Relaxed structures from a DFT study of an ordered monolayer of the thiol C11H24OS (R-SH → RS* + ½ H2, R = 11-hydroxyundecyl) on bare W(110)

They can include metastable forms, forms that only their symmetry keeps from distorting, and reference structures, such as a clean host or a free molecule. Many lattices were held, and may come from another functional. Learned potentials proposed many of the starting structures, and made any amorphous part.

A slab (11 C, 23 H, 1 O, 1 S and 12 W atoms), relaxed in rev-vdW-DF2 with the first 6 atoms held:
48
Lattice="0.9126 5.1624 0 -3.6504 2.5812 0 0 0 42" pbc="T T F"
W -1.825 1.291 1
W -2.738 3.872 1
W 0 3.872 1
W 0 0 3.235
W -0.913 2.581 3.235
W -1.825 5.162 3.235
W -1.825 1.29 5.488
W -2.75 3.853 5.476
W 0.013 3.889 5.475
W -0.887 2.596 7.655
W -1.83 5.134 7.658
W -2.732 7.737 7.775
S -1.997 1.42 9.431
H -2.315 4.796 11.312
C -1.106 6.574 11.308
H -1.039 0.985 11.585
H -2.042 2.471 11.615
H 0.435 3.691 11.674
C -2.256 5.755 11.867
H -3.263 3.687 13.45
C -2.07 5.491 13.365
H -1.096 4.985 13.52
H -0.501 2.573 13.876
H -1.993 6.455 13.906
C -3.175 4.646 13.998
C -2.927 4.356 15.479
H -1.953 3.84 15.59
H 0.422 5.147 15.573
H -1.344 1.458 16.042
H -2.82 5.313 16.028
C -0.372 0.934 16.133
C -0.099 0.621 17.604
H -2.778 2.676 17.692
H -0.399 3.995 17.69
H 0.024 1.568 18.165
H -1.252 5.464 18.171
C -0.28 4.939 18.258
C -0.008 4.614 19.728
H -1.206 2.8 19.756
H -2.675 6.695 19.822
C -1.096 3.732 20.341
H -2.072 4.248 20.291
H 0.077 5.551 20.309
C -0.809 3.366 21.785
H 0.135 2.791 21.854
O -1.914 2.575 22.276
H -0.691 4.286 22.392
H -1.64 2.157 23.112

A slab (11 C, 23 H, 1 O, 1 S and 12 W atoms), relaxed in rev-vdW-DF2 with the first 6 atoms held:
48
Lattice="0.9126 5.1624 0 -3.6504 2.5812 0 0 0 42" pbc="T T F"
W -1.825 1.291 1
W -2.738 3.872 1
W 0 3.872 1
W 0 0 3.235
W -0.913 2.581 3.235
W -1.825 5.162 3.235
W -1.819 1.288 5.483
W -2.735 3.87 5.491
W -0.002 3.862 5.474
W -3.638 2.572 7.687
W -0.891 2.584 7.677
W -1.799 5.171 7.692
S -3.185 4.123 9.525
H -1.671 1.808 10.62
C -0.646 1.839 11.026
H -0.426 2.853 11.4
H 0.535 4.931 11.517
C -0.413 0.74 12.049
H -3.074 3.452 12.529
H -1.573 5.668 12.607
C -0.603 5.844 13.112
H -1.608 1.663 13.617
H -0.24 3.778 13.645
C -0.363 4.753 14.156
H -2.442 4.445 14.674
H 0.599 4.944 14.672
C -1.482 4.643 15.192
H -1.098 2.582 15.733
H -1.613 5.62 15.698
C -1.236 3.558 16.24
H -3.317 3.244 16.751
H -0.279 3.761 16.76
C -2.358 3.439 17.271
H -2.491 4.413 17.782
H -1.091 6.534 17.794
C -2.117 2.345 18.31
H -1.151 2.526 18.82
H 0.361 4.689 18.833
C -2.32 7.402 19.352
H -2.037 5.295 19.785
H -3.309 3.191 19.912
C -2.114 6.251 20.337
H -0.57 3.495 20.821
H -1.157 6.378 20.876
C 0.405 3.558 21.341
H 0.375 4.457 21.987
O -3.03 4.952 22.135
H -0.083 2.329 22.808

A slab (11 C, 23 H, 1 O, 1 S and 12 W atoms), relaxed in rev-vdW-DF2 with the first 6 atoms held:
48
Lattice="0.9126 5.1624 0 -3.6504 2.5812 0 0 0 42" pbc="T T F"
W -1.825 1.291 1
W -2.738 3.872 1
W 0 3.872 1
W 0 0 3.235
W -0.913 2.581 3.235
W -1.825 5.162 3.235
W -1.827 1.292 5.493
W -2.747 3.867 5.474
W -0.002 3.88 5.481
W -0.012 0.015 7.687
W -0.914 2.602 7.684
W -1.844 5.164 7.689
S -0.533 6.156 9.503
H -2.568 7.526 10.912
H -1.042 3.654 11.082
C 0.131 5.457 11.133
C -0.918 4.538 11.736
H -1.897 5.056 11.733
H -0.581 1.179 11.76
H -1.82 2.335 13.224
H 0.386 3.567 13.181
C -0.577 4.115 13.169
C -1.665 3.257 13.818
H -2.629 3.802 13.777
H -0.413 5.019 13.787
H -0.392 2.348 15.318
C -1.357 2.889 15.27
H -1.676 6.27 15.36
C -2.446 2.045 15.933
H -3.414 2.582 15.873
H -1.207 3.817 15.855
C -2.145 1.708 17.394
H -1.176 1.175 17.456
H -2.451 5.086 17.486
H -2.005 2.647 17.965
H 0.361 3.974 17.993
C -2.318 6.025 18.06
H -3.221 3.872 19.548
C -2.025 5.688 19.523
H -1.04 5.188 19.599
H -0.43 2.732 20.11
C -3.103 4.798 20.142
H -1.935 6.62 20.112
H -1.86 3.832 21.629
C -2.798 4.416 21.578
O -0.255 1.049 22.076
H -2.664 5.328 22.192
H 0.026 0.62 22.904

A slab (22 C, 46 H, 2 O, 2 S and 28 W atoms), relaxed in rev-vdW-DF2 with the first 14 atoms held:
100
Lattice="-9.1259 2.5812 0 -0.9126 -5.1624 0 0 0 42" pbc="T T F"
W -2.738 -3.872 1
W -9.126 -1.291 1
W -6.388 -1.291 1
W -3.65 -1.291 1
W -0.913 -1.291 1
W -7.301 1.291 1
W -4.563 1.291 1
W -7.301 -2.581 3.235
W -4.563 -2.581 3.235
W -1.825 -2.581 3.235
W -8.213 0 3.235
W -5.476 0 3.235
W -2.738 0 3.235
W 0 0 3.235
W -2.737 -3.865 5.489
W -9.127 -1.292 5.499
W -6.383 -1.297 5.496
W -3.655 -1.307 5.476
W -0.904 -1.278 5.477
W -7.296 1.278 5.477
W -4.555 1.284 5.489
W -7.285 -2.587 7.702
W -4.55 -2.581 7.692
W -1.793 -2.56 7.713
W -8.237 0.012 7.676
W -5.452 0.008 7.701
W -2.737 -0.02 7.682
W -9.09 2.547 7.654
S -3.144 -3.655 9.487
S -6.86 -0.971 9.52
H -8.343 1.491 10.528
H -8.855 -0.964 10.827
H -4.434 -1.393 10.928
H -4.97 -3.89 10.986
C -7.861 -0.543 11.053
C -3.961 -3.481 11.168
C -7.949 0.932 11.399
H -6.942 1.344 11.604
C -4.011 -2.061 11.701
H -3.41 -4.166 11.836
H -2.988 -1.693 11.908
H -7.398 -1.124 11.868
H -1.153 -4.545 12.283
H -0.751 -1.849 12.339
C -8.872 1.114 12.608
H -5.868 -2.431 12.74
H -5.442 0.072 12.751
C -4.871 -2.005 12.97
C -9.915 -2.611 13.105
H -8.916 -2.219 13.38
H -8.522 0.476 13.442
C -5.048 -0.598 13.54
H -4.44 -2.665 13.747
H -4.06 -0.183 13.82
H -1.82 -0.278 14.019
H -2.169 -2.968 14.073
C -0.813 0.086 14.307
H -6.965 -0.981 14.469
H -6.559 1.514 14.554
C -5.979 -0.562 14.753
C -1.843 -3.662 14.872
H -0.469 -0.598 15.106
H -0.84 -3.307 15.183
C -6.173 0.836 15.339
H -5.585 -1.237 15.537
H -5.188 1.25 15.633
H -3.807 -3.914 15.737
H -3.221 -1.456 15.84
C -2.803 -3.568 16.055
H -8.106 0.47 16.243
H -8.574 -2.216 16.363
C -7.115 0.864 16.544
C -2.915 -2.161 16.638
H -2.483 -4.272 16.847
H -1.915 -1.821 16.971
C -8.201 -2.905 17.146
H -6.743 0.166 17.318
H -7.209 -2.503 17.436
H -4.893 -2.388 17.479
H -4.275 0.061 17.571
C -3.888 -2.057 17.812
H -0.609 -3.377 18.058
H -9.208 1.863 18.066
C -8.232 2.302 18.349
C -3.971 -0.639 18.375
H -3.577 -2.75 18.613
H -2.969 -0.32 18.712
C -9.357 -1.44 18.873
H -8.395 -1.001 19.196
H -5.952 -0.86 19.24
H -7.842 1.656 19.159
H -5.257 1.428 19.316
C -4.942 -0.506 19.539
H -2.161 -4.457 19.752
C -1.212 -3.956 20.029
O -5.013 0.834 20.052
O -1.447 -2.565 20.331
H -4.62 -1.13 20.388
H -0.802 -4.484 20.911
H -2.003 -2.514 21.13

A slab (22 C, 46 H, 2 O, 2 S and 28 W atoms), relaxed in rev-vdW-DF2 with the first 14 atoms held:
100
Lattice="4.563 10.3248 0 -3.6504 2.5812 0 0 0 42" pbc="T T F"
W -1.825 1.291 1
W -2.738 3.872 1
W 0 3.872 1
W -0.913 6.453 1
W 1.825 6.453 1
W 0.913 9.034 1
W 3.65 9.034 1
W 0 0 3.235
W -0.913 2.581 3.235
W -1.825 5.162 3.235
W 0.913 5.162 3.235
W 0 7.744 3.235
W 2.738 7.744 3.235
W 1.825 10.325 3.235
W 2.747 11.603 5.445
W -2.739 3.866 5.508
W -0.003 3.873 5.495
W -0.917 6.444 5.487
W 1.832 6.456 5.478
W 0.914 9.029 5.488
W 3.654 9.039 5.495
W -0.011 0.01 7.651
W -0.917 2.54 7.703
W -1.816 5.154 7.714
W 0.931 5.168 7.691
W 0.014 7.732 7.698
W 2.754 7.743 7.671
W 1.866 10.328 7.697
S -0.421 4.128 9.489
S 0.494 9.358 9.513
H 3.525 9.552 10.577
H 2.203 7.419 10.841
H -1.484 6.505 11.088
C 3.286 7.459 11.051
H -2.109 4.085 11.213
C -1.051 4.397 11.242
C 3.765 8.855 11.403
H 0.188 6.139 11.523
H 1.217 11.439 11.504
C -0.86 5.831 11.705
H -0.125 9.314 11.844
H -0.48 3.683 11.861
H -1.204 1.141 12.365
H 2.016 9.343 12.583
C 3.118 9.336 12.704
H 1.986 5.523 13.087
C -1.195 5.997 13.193
C 3.581 10.722 13.156
H 0.12 0.395 13.275
H -2.237 5.671 13.38
H 0.028 7.754 13.473
H 3.327 8.607 13.512
C -1.013 7.434 13.681
H -0.553 5.321 13.792
H -1.388 2.959 14.259
H 1.825 11.152 14.345
C 2.926 11.141 14.473
C -1.178 2.171 15.009
H 1.967 7.179 14.988
H -0.078 2.16 15.14
C -1.308 7.637 15.167
H 3.13 10.364 15.237
H 1.296 4.761 15.38
H -0.019 9.352 15.43
C 2.572 6.498 15.62
H -0.67 6.958 15.766
H -2.942 2.559 16.202
H -1.56 4.676 16.175
C -1.842 2.537 16.337
H 2.047 8.895 16.846
C -1.376 3.872 16.914
H -1.644 1.734 17.072
H -0.279 3.844 17.065
C 2.243 6.755 17.091
H 1.169 6.551 17.272
H 3.654 8.369 17.365
C 2.571 8.185 17.517
H -0.854 8.625 17.732
H -1.765 6.373 18.037
H 0.495 1.683 18.081
C -2.059 4.234 18.235
H 2.247 10.649 18.619
C -1.585 5.58 18.785
H -1.881 3.431 18.977
H -0.494 5.559 18.964
C 2.202 8.511 18.966
H 1.108 8.406 19.1
H 3.746 10.002 19.312
C 2.644 9.924 19.353
H 2.663 7.765 19.641
H 0.267 3.419 19.914
C 1.362 3.393 20.071
O 1.853 4.695 20.461
C 2.177 10.35 20.732
H 1.071 10.345 20.776
H -2.087 5.228 20.866
O -1.877 1.352 20.982
H 1.288 5.045 21.173
H 2.547 9.643 21.503
H -2.35 1.731 21.744

A slab (22 C, 46 H, 2 O, 2 S and 28 W atoms), relaxed in rev-vdW-DF2 with the first 14 atoms held:
100
Lattice="-9.1259 2.5812 0 -0.9126 -5.1624 0 0 0 42" pbc="T T F"
W -2.738 -3.872 1
W -9.126 -1.291 1
W -6.388 -1.291 1
W -3.65 -1.291 1
W -0.913 -1.291 1
W -7.301 1.291 1
W -4.563 1.291 1
W -7.301 -2.581 3.235
W -4.563 -2.581 3.235
W -1.825 -2.581 3.235
W -8.213 0 3.235
W -5.476 0 3.235
W -2.738 0 3.235
W 0 0 3.235
W -2.735 -3.868 5.482
W -9.126 -1.293 5.502
W -6.391 -1.296 5.495
W -3.665 -1.304 5.469
W -0.907 -1.268 5.473
W -7.302 1.275 5.485
W -4.557 1.287 5.485
W -7.294 -2.58 7.712
W -4.556 -2.569 7.658
W -1.815 -2.57 7.68
W -8.241 0.018 7.684
W -5.445 0.031 7.725
W -2.771 -0.017 7.686
W -9.086 2.535 7.707
S -2.377 -4.15 9.427
S -6.849 -0.968 9.493
H -3.956 -2.175 10.751
H -7.982 1.422 10.838
H -8.658 -1.039 11.027
C -3.021 -4.071 11.194
C -7.625 -0.677 11.168
H -2.985 0.425 11.168
C -3.388 -2.65 11.578
C -7.593 0.765 11.64
H -2.467 -2.048 11.695
H -2.245 -4.506 11.843
H -6.548 1.081 11.826
H -7.097 -1.354 11.861
H -4.88 -0.565 12.59
H -5.202 -3.095 12.665
H -9.579 -2.104 12.746
H -0.362 -1.945 12.655
C -4.225 -2.612 12.862
C -8.444 0.912 12.906
C -4.448 -1.195 13.392
C -8.44 2.308 13.525
H -3.467 -0.74 13.638
H -3.739 -3.22 13.65
H -8.116 0.176 13.666
H -8.336 -2.606 13.887
H -1.321 -0.431 14.302
H -6.353 -1.543 14.357
H -5.853 0.948 14.443
H -1.563 -3.171 14.46
C -5.351 -1.15 14.624
C -0.317 -0.137 14.669
C -5.499 0.248 15.224
C -1.309 -3.893 15.26
H -4.956 -1.84 15.396
H -4.502 0.62 15.53
H -9.195 1.72 15.468
H -9.435 -1.009 15.629
H -3.323 -4.077 16.02
H -7.453 -0.05 16.107
H -2.662 -1.646 16.185
H -7.816 -2.756 16.26
C -2.325 -3.773 16.395
C -6.449 0.299 16.421
C -2.412 -2.369 16.988
C -6.574 1.692 17.039
H -2.073 -4.497 17.193
H -6.111 -0.422 17.191
H -6.482 -3.118 17.351
H -1.417 -2.071 17.371
H -4.429 -2.545 17.747
H -3.763 -0.115 17.878
H -8.522 1.363 17.925
H -8.992 -1.319 17.951
C -3.43 -2.242 18.122
C -7.535 1.763 18.227
C -3.503 -0.825 18.689
C -8.617 -1.975 18.757
H -3.167 -2.949 18.93
H -7.187 1.098 19.04
H -7.64 -1.561 19.065
H -2.507 -0.526 19.062
H -5.521 -0.991 19.474
H -4.776 1.266 19.627
H -1.413 -4.952 19.67
C -4.512 -0.678 19.819
C -9.575 -1.891 19.931
O -0.648 -3.076 20.235
O -4.559 0.654 20.356
H -4.244 -1.327 20.668
H -9.16 -2.428 20.804
H -1.151 -3.01 21.067

A slab (11 C, 23 H, 1 O, 1 S and 16 W atoms), relaxed in rev-vdW-DF2 with the first 8 atoms held:
52
Lattice="-5.4756 0 0 -0.9126 -5.1624 0 0 0 42" pbc="T T F"
W -5.476 -3.872 1
W -2.738 -3.872 1
W -3.65 -1.291 1
W -0.913 -1.291 1
W -4.563 -2.581 3.235
W -1.825 -2.581 3.235
W -2.738 0 3.235
W 0 0 3.235
W -5.494 -3.89 5.476
W -2.734 -3.849 5.474
W -3.651 -1.292 5.484
W -0.914 -1.293 5.507
W -3.64 -5.14 7.675
W -0.949 -5.129 7.684
W -4.614 -2.592 7.701
W -1.785 -2.61 7.731
S -3.299 -1.538 9.412
H -0.142 -0.474 10.588
H -5.302 -4.51 11.184
C -3.788 -1.422 11.211
C -4.842 -0.34 11.373
H -4.171 -2.426 11.455
H -2.867 -1.228 11.785
H -2.683 -4.419 12.073
C -5.518 -0.377 12.744
C -1.983 -4.421 12.932
H -1.469 -3.44 12.897
H -0.544 -1.357 12.871
H -4.761 -0.32 13.549
H -4.482 -3.392 13.634
C -2.76 -4.555 14.242
H -2.37 -0.37 14.25
C -3.778 -3.442 14.488
H -3.258 -2.464 14.506
H -2.046 -4.592 15.087
H -0.772 -2.402 15.186
H -5.107 -4.592 15.753
C -4.567 -3.625 15.785
C -5.563 -2.498 16.051
H -5.02 -1.535 16.121
H -3.868 -3.711 16.638
H -2.581 -1.463 16.677
H -1.457 -3.657 17.262
C -0.914 -2.694 17.323
C -1.907 -1.553 17.548
H -1.36 -0.595 17.625
H -5.71 -2.784 18.191
H -3.317 -2.689 18.737
C -2.753 -1.737 18.793
O -3.662 -0.618 18.881
H -4.265 -0.768 19.63
H -2.105 -1.78 19.692

A slab (11 C, 23 H, 1 O, 1 S and 16 W atoms), relaxed in rev-vdW-DF2 with the first 8 atoms held:
52
Lattice="3.6504 5.1624 0 -3.6504 2.5812 0 0 0 42" pbc="T T F"
W -1.825 1.291 1
W 0.913 1.291 1
W 0 3.872 1
W 2.738 3.872 1
W 0 0 3.235
W -0.913 2.581 3.235
W 1.825 2.581 3.235
W 0.913 5.162 3.235
W -1.821 1.288 5.496
W -2.735 3.874 5.498
W -0.008 3.881 5.459
W -0.915 6.446 5.499
W -1.811 5.145 7.647
W -0.925 2.606 7.704
W 0.881 5.166 7.706
W 3.644 5.161 7.689
S -1.356 0.983 9.519
H -2.225 3.994 10.55
H -0.132 7.231 11.019
C -0.455 0.536 11.125
C 0.693 1.495 11.377
H 0.317 2.536 11.354
H 2.416 5.761 11.903
H -0.361 4.704 12.17
H -1.876 2.765 12.727
C -2.257 3.804 12.712
H 2.158 3.232 12.957
C -1.107 4.775 12.987
H 0.658 1.288 13.538
H 1.438 5.517 13.878
C -0.429 4.526 14.335
H -0.002 3.504 14.351
H 0.235 6.561 14.644
C 0.663 5.539 14.671
H -1.197 4.544 15.133
H -0.466 1.115 15.505
C 1.329 5.302 16.026
H 1.754 4.28 16.052
C -1.217 1.153 16.32
H -1.638 2.177 16.29
H 0.566 5.337 16.829
H -2.313 4.457 17.005
C -0.5 0.939 17.654
H 3.558 5.071 17.688
H 0.229 2.975 17.843
C 0.635 1.946 17.856
H -1.231 1.013 18.483
C -2.224 4.319 19.14
H -1.822 3.293 19.183
O -1.071 5.179 19.213
H 2.262 3.519 19.275
H 0.779 1.879 20.027

A slab (11 C, 23 H, 1 O, 1 S and 16 W atoms), relaxed in rev-vdW-DF2 with the first 8 atoms held:
52
Lattice="5.4756 0 0 -1.8252 5.1624 0 0 0 42" pbc="T T F"
W 0.913 1.291 1
W 3.65 1.291 1
W 0 3.872 1
W 2.738 3.872 1
W 0 0 3.235
W 2.738 0 3.235
W -0.913 2.581 3.235
W 1.825 2.581 3.235
W 0.91 1.29 5.504
W 3.65 1.291 5.49
W -0.009 3.883 5.463
W 2.741 3.874 5.504
W 1.789 2.598 7.636
W 4.547 2.601 7.72
W -1.781 5.129 7.697
W 0.889 5.161 7.715
S 4.132 0.986 9.521
H 1.303 1.779 10.494
H 3.759 4.746 10.894
C 5.111 0.56 11.085
C 0.643 1.655 11.376
H 0.12 2.622 11.507
H 4.355 0.456 11.881
H 3.161 2.614 12.079
H 2.036 0.392 12.449
C 1.49 1.343 12.611
C 2.486 2.455 12.943
H 1.936 3.409 13.074
H 0.831 1.171 13.484
H -0.478 3.423 13.718
H 3.845 1.206 14.074
C 3.302 2.164 14.202
C 4.299 3.264 14.562
H 3.755 4.223 14.686
H 2.612 2.003 15.053
H 1.3 4.237 15.361
H 0.162 2.008 15.711
C -0.384 2.965 15.834
C 0.604 4.068 16.206
H 0.056 5.021 16.345
H 4.39 2.799 16.673
H 3.092 5.037 16.942
H 1.948 2.81 17.348
C 1.411 3.771 17.47
C 2.405 4.885 17.795
H 3.689 0.677 17.937
H 0.72 3.619 18.319
H 3.781 3.645 18.917
C 3.233 4.602 19.033
O 0.509 0.53 19.21
H 2.575 4.507 19.92
H 1.067 0.341 19.985
